Relaxed surfaces of CrVO4 (Cmcm)

Miller indices refer to the conventional cell with roughly a = 5.6 Å, b = 8.2 Å, c = 6.0 Å. A slab's termination, or an adsorbate's site, needn't be the most stable one. Unless it was free, the lattice is the bulk crystal's, which may come from another functional.

A (112) slab with OH added as an adsorbate (Cr6HO25V6, net moment 1 μB), relaxed in r2SCAN+U with the first 12 atoms held:
38
Lattice="4.977 0 0 -1.2561 11.0188 0 0 0 21.0887" pbc="T T F"
O 0.047 1.573 5.346
O 3.075 3.886 5.952
V 4.493 2.994 6.239
O 3.427 6.659 6.178
O -0.607 9.37 6.348
O 0.633 4.165 6.675
Cr 4.893 0.177 6.757
Cr 2.106 5.415 6.792
V -0.654 7.802 7.072
O 2.098 10.282 7.44
O 0.974 7.04 7.467
O 4.169 1.886 7.588
O 0.884 0.109 8.445
O 3.459 7.941 8.492
O 2.477 5.295 8.72
O 1.577 2.738 8.867
V 1.267 10.47 8.875
Cr -0.018 1.617 9.301
Cr 1.843 7.2 9.286
O 3.383 0.574 9.74
V 2.417 3.831 9.738
O 1.221 9.004 9.838
O 0.23 6.386 10.087
O 4.043 3.158 10.183
O 0.857 1.42 10.976
O 2.739 7.265 11.095
O 1.585 4.021 11.197
V -0.639 6.558 11.492
Cr 0.001 3.253 11.839
O 3.093 10.296 11.848
Cr 1.722 8.874 12.029
O 4.3 4.872 12.206
V 0.495 0.37 12.323
O 0.222 7.662 12.373
O 0.606 10.51 12.657
O -0.114 2.066 13.095
O 2.41 8.533 13.688
H 1.734 8.162 14.266
